Relaxed surfaces of CaZr2O5 (Cmcm)

Miller indices refer to the conventional cell with roughly a = 4.0 Å, b = 10.6 Å, c = 10.8 Å. A slab's termination, or an adsorbate's site, needn't be the most stable one. Unless it was free, the lattice is the bulk crystal's, which may come from another functional.

A (110) slab (6 Ca, 30 O and 12 Zr atoms), relaxed in r2SCAN:
48
Lattice="5.744 0 0 0 10.9986 0 0 0 24.7832" pbc="T T F"
O 1.443 6.037 7.596
O 1.443 10.461 7.596
Ca 2.472 8.249 7.787
O 2.458 2.75 7.851
O 4.016 6.632 8.191
O 4.016 9.866 8.191
Zr 2.955 0.758 8.288
Zr 2.955 4.741 8.288
O 4.814 1.151 8.947
O 4.814 4.349 8.947
Zr 0.029 6.208 9.03
Zr 0.029 10.29 9.03
O 0.701 8.249 9.306
Ca 0.536 2.75 9.402
O 1.796 0.752 9.882
O 1.796 4.748 9.882
O 5.659 6.145 11.197
O 5.659 10.353 11.197
Ca 1.072 8.249 11.589
O 0.92 2.75 11.696
Zr 1.61 0.732 11.984
Zr 1.61 4.768 11.984
O 2.558 6.659 12.095
O 2.558 9.839 12.095
O 3.404 1.16 12.688
O 3.404 4.339 12.688
Zr 4.352 6.231 12.799
Zr 4.352 10.267 12.799
O 5.042 8.249 13.087
Ca 4.89 2.75 13.194
O 0.303 0.646 13.586
O 0.303 4.853 13.586
O 4.167 6.251 14.901
O 4.167 10.247 14.901
Ca 5.426 8.249 15.381
O 5.261 2.75 15.477
Zr 0.189 0.709 15.753
Zr 0.189 4.791 15.753
O 1.148 6.65 15.836
O 1.148 9.848 15.836
Zr 3.008 6.258 16.495
Zr 3.008 10.24 16.495
O 1.947 1.133 16.592
O 1.947 4.366 16.592
O 3.504 8.249 16.932
Ca 3.491 2.75 16.996
O 4.519 0.537 17.187
O 4.519 4.962 17.187

A (100) slab (12 Ca, 60 O and 24 Zr atoms), relaxed in r2SCAN:
96
Lattice="10.7752 0 0 0 10.9986 0 0 0 24.9794" pbc="T T F"
O 0.492 1.152 7.398
Ca 2.086 2.75 7.39
O 0.492 4.347 7.398
O 10.283 6.652 7.398
Ca 8.689 8.249 7.39
O 10.283 9.846 7.398
O 3.114 0.546 7.533
O 8.684 2.75 7.461
O 3.114 4.954 7.533
O 7.661 6.045 7.533
O 2.092 8.249 7.461
O 7.661 10.453 7.533
Zr 9.308 0.751 7.658
Zr 9.308 4.748 7.658
Zr 1.467 6.251 7.658
Zr 1.467 10.247 7.658
Zr 3.939 0.703 9.38
O 5.879 1.169 9.401
O 3.217 2.75 9.395
O 5.879 4.33 9.401
Zr 3.939 4.796 9.38
Zr 6.837 6.202 9.38
O 4.896 6.668 9.401
O 7.558 8.249 9.395
O 4.896 9.83 9.401
Zr 6.837 10.295 9.38
Ca 7.432 2.75 9.527
Ca 3.343 8.249 9.527
O 8.807 0.746 9.572
O 8.807 4.753 9.572
O 1.969 6.245 9.572
O 1.969 10.253 9.572
O 3.279 0.636 11.418
Ca 2.06 2.75 11.4
O 3.279 4.864 11.418
O 7.496 6.135 11.418
Ca 8.716 8.249 11.4
O 7.496 10.363 11.418
Zr 9.35 0.738 11.604
O 0.501 1.167 11.598
O 8.596 2.75 11.579
O 0.501 4.333 11.598
Zr 9.35 4.762 11.604
Zr 1.425 6.237 11.604
O 10.275 6.666 11.598
O 2.179 8.249 11.579
O 10.275 9.832 11.598
Zr 1.425 10.261 11.604
Zr 3.962 0.738 13.375
O 5.888 1.167 13.381
O 3.208 2.75 13.4
O 5.888 4.333 13.381
Zr 3.962 4.762 13.375
Zr 6.813 6.237 13.375
O 4.887 6.666 13.381
O 7.567 8.249 13.4
O 4.887 9.832 13.381
Zr 6.813 10.261 13.375
O 8.667 0.636 13.561
Ca 7.447 2.75 13.579
O 8.667 4.864 13.561
O 2.108 6.135 13.561
Ca 3.328 8.249 13.579
O 2.108 10.363 13.561
O 3.419 0.746 15.407
O 3.419 4.753 15.407
O 7.356 6.245 15.407
O 7.356 10.253 15.407
Ca 2.044 2.75 15.452
Ca 8.731 8.249 15.452
Zr 9.326 0.703 15.599
O 0.491 1.169 15.579
O 8.605 2.75 15.585
O 0.491 4.33 15.579
Zr 9.326 4.796 15.599
Zr 1.449 6.202 15.599
O 10.284 6.668 15.579
O 2.17 8.249 15.585
O 10.284 9.83 15.579
Zr 1.449 10.295 15.599
Zr 3.92 0.751 17.322
Zr 3.92 4.748 17.322
Zr 6.855 6.251 17.322
Zr 6.855 10.247 17.322
O 8.502 0.546 17.447
O 8.502 4.954 17.447
O 2.274 6.045 17.447
O 2.274 10.453 17.447
O 3.296 2.75 17.519
O 7.479 8.249 17.519
O 5.88 1.152 17.581
Ca 7.473 2.75 17.589
O 5.88 4.347 17.581
O 4.895 6.652 17.581
Ca 3.302 8.249 17.589
O 4.895 9.846 17.581

A (023) slab (8 Ca, 40 O and 16 Zr atoms), relaxed in r2SCAN:
64
Lattice="3.9837 0 0 1.9919 19.5501 0 0 0 26.5966" pbc="T T F"
O 3.984 2.973 7.524
O 1.992 9.441 7.831
O 3.984 6.158 8.002
O 1.992 0.594 8.199
Ca 1.992 7.178 8.22
O 1.992 13.401 8.404
Zr 3.984 1.276 8.535
Zr 1.992 11.008 8.778
Zr 3.984 4.404 8.899
O 3.984 11.642 8.977
Zr 3.984 13.852 8.965
Ca 3.984 18.083 9.185
O 3.984 15.771 9.426
O 1.992 4.759 9.486
O 1.992 18.851 9.834
O 3.984 2.442 10.051
O 1.992 7.437 10.508
O 1.992 10.539 10.763
O 3.984 13.659 10.921
O 3.984 5.073 11.238
Zr 1.992 5.568 11.486
Ca 3.984 11.46 11.451
O 3.984 17.803 11.57
Zr 3.984 15.573 11.671
O 1.992 16.091 11.91
Zr 1.992 18.43 11.871
Zr 1.992 8.712 12.006
Ca 3.984 2.892 12.188
O 3.984 9.267 12.397
O 3.984 0.701 12.623
O 1.992 3.826 12.945
O 1.992 6.928 13.005
O 3.984 11.876 13.592
O 3.984 14.978 13.652
O 1.992 18.103 13.974
O 1.992 9.537 14.199
Ca 1.992 15.912 14.408
Zr 3.984 10.092 14.59
Zr 3.984 0.374 14.725
O 3.984 2.713 14.686
Zr 1.992 3.231 14.925
O 1.992 1 15.027
Ca 1.992 7.344 15.146
Zr 3.984 13.235 15.11
O 1.992 13.731 15.359
O 1.992 5.145 15.676
O 3.984 8.265 15.834
O 3.984 11.367 16.089
O 1.992 16.362 16.546
O 1.992 19.503 16.763
O 3.984 14.045 17.111
O 1.992 3.033 17.171
Ca 1.992 0.721 17.412
Zr 1.992 4.952 17.631
O 1.992 7.162 17.619
Zr 1.992 14.399 17.697
Zr 3.984 7.796 17.818
Zr 1.992 17.528 18.061
O 3.984 5.403 18.192
Ca 3.984 11.626 18.377
O 3.984 18.21 18.398
O 1.992 12.646 18.594
O 3.984 9.362 18.766
O 1.992 15.83 19.072

A (001) slab (2 Ca, 10 O and 4 Zr atoms), relaxed in r2SCAN with the first 5 atoms held:
16
Lattice="3.9837 0 0 1.9919 5.3876 0 0 0 24.4356" pbc="T T F"
Ca 3.984 2.059 11.426
O 1.992 3.227 11.426
O 3.984 0.493 13.009
O 3.984 3.302 13.519
Zr 1.992 3.951 13.456
O 1.992 4.858 7.522
O 1.992 1.947 8.036
Zr 3.984 1.307 8.126
O 3.984 3.227 9.334
Zr 1.992 3.839 9.29
O 3.984 0.42 9.881
O 1.992 2.092 14.813
Zr 3.984 1.455 14.914
O 1.992 4.892 15.395
O 3.984 2.304 16.789
Ca 1.992 3.235 16.817

A (001) slab (4 Ca, 20 O and 8 Zr atoms), relaxed in r2SCAN:
32
Lattice="3.9837 0 0 0 10.7752 0 0 0 26.0186" pbc="T T F"
Ca 0 2.144 7.62
O 1.992 3.026 7.681
O 0 0.434 9.025
O 1.992 5.887 9.074
Zr 1.992 3.967 9.487
O 0 3.289 9.648
O 1.992 8.784 9.567
Zr 0 9.361 9.738
O 1.992 2.07 10.909
Zr 1.992 6.789 10.861
O 0 7.491 10.936
Zr 0 1.507 10.993
O 1.992 4.914 11.44
O 0 10.297 11.459
O 0 2.165 12.955
Ca 1.992 3.302 12.965
O 1.992 7.552 13.064
Ca 0 8.69 13.053
O 1.992 4.909 14.56
O 0 10.302 14.579
Zr 1.992 6.895 15.026
O 1.992 2.103 15.083
O 0 7.457 15.11
Zr 0 1.402 15.158
Zr 1.992 3.973 16.281
O 1.992 8.676 16.371
O 0 3.396 16.452
Zr 0 9.354 16.532
O 0 0.499 16.945
O 1.992 5.822 16.993
O 0 8.414 18.337
Ca 1.992 7.532 18.399

A (110) slab (10 Ca, 50 O and 20 Zr atoms), relaxed in r2SCAN with the first 32 atoms held:
80
Lattice="5.744 0 0 0 10.9986 0 0 0 32.2563" pbc="T T F"
O 3.443 1.167 12.562
O 3.443 4.333 12.562
Zr 4.328 6.22 12.89
Zr 4.328 10.278 12.89
Ca 4.913 2.75 13.106
O 5.008 8.249 13.141
O 0.334 0.657 13.537
O 0.334 4.843 13.537
O 4.247 6.156 14.983
O 4.247 10.342 14.983
O 5.317 2.75 15.379
Ca 5.412 8.249 15.414
Zr 0.252 0.72 15.63
Zr 0.252 4.779 15.63
O 1.137 6.666 15.957
O 1.137 9.832 15.957
O 2.062 1.167 16.299
O 2.062 4.333 16.299
Zr 2.947 6.22 16.626
Zr 2.947 10.278 16.626
Ca 3.531 2.75 16.842
O 3.627 8.249 16.878
O 4.697 0.657 17.273
O 4.697 4.843 17.273
O 2.865 6.156 18.72
O 2.865 10.342 18.72
O 3.935 2.75 19.115
Ca 4.031 8.249 19.151
Zr 4.615 0.72 19.367
Zr 4.615 4.779 19.367
O 5.5 6.666 19.694
O 5.5 9.832 19.694
O 1.407 6.05 7.596
O 1.407 10.448 7.596
O 2.433 2.75 7.842
Ca 2.433 8.249 7.786
O 3.984 6.639 8.197
O 3.984 9.859 8.197
Zr 2.931 0.746 8.263
Zr 2.931 4.753 8.263
O 4.783 1.146 8.939
O 4.783 4.353 8.939
Zr 5.742 6.217 9.05
Zr 5.742 10.281 9.05
O 0.682 8.249 9.324
Ca 0.508 2.75 9.372
O 1.763 0.725 9.855
O 1.763 4.774 9.855
O 5.63 6.163 11.219
O 5.63 10.335 11.219
Ca 1.03 8.249 11.629
O 0.943 2.75 11.656
Zr 1.626 0.718 11.931
Zr 1.626 4.782 11.931
O 2.517 6.671 12.224
O 2.517 9.827 12.224
O 0.682 1.171 20.033
O 0.682 4.328 20.033
Zr 1.573 6.217 20.326
Zr 1.573 10.281 20.326
Ca 2.169 2.75 20.627
O 2.257 8.249 20.601
O 3.313 0.663 21.038
O 3.313 4.836 21.038
O 1.436 6.224 22.402
O 1.436 10.274 22.402
O 2.518 2.75 22.932
Ca 2.692 8.249 22.885
Zr 3.201 0.717 23.206
Zr 3.201 4.782 23.206
O 4.16 6.646 23.318
O 4.16 9.852 23.318
Zr 0.269 6.245 23.994
Zr 0.269 10.253 23.994
O 4.959 1.14 24.059
O 4.959 4.36 24.059
O 0.766 8.249 24.414
Ca 0.766 2.75 24.47
O 1.792 0.551 24.661
O 1.792 4.949 24.661
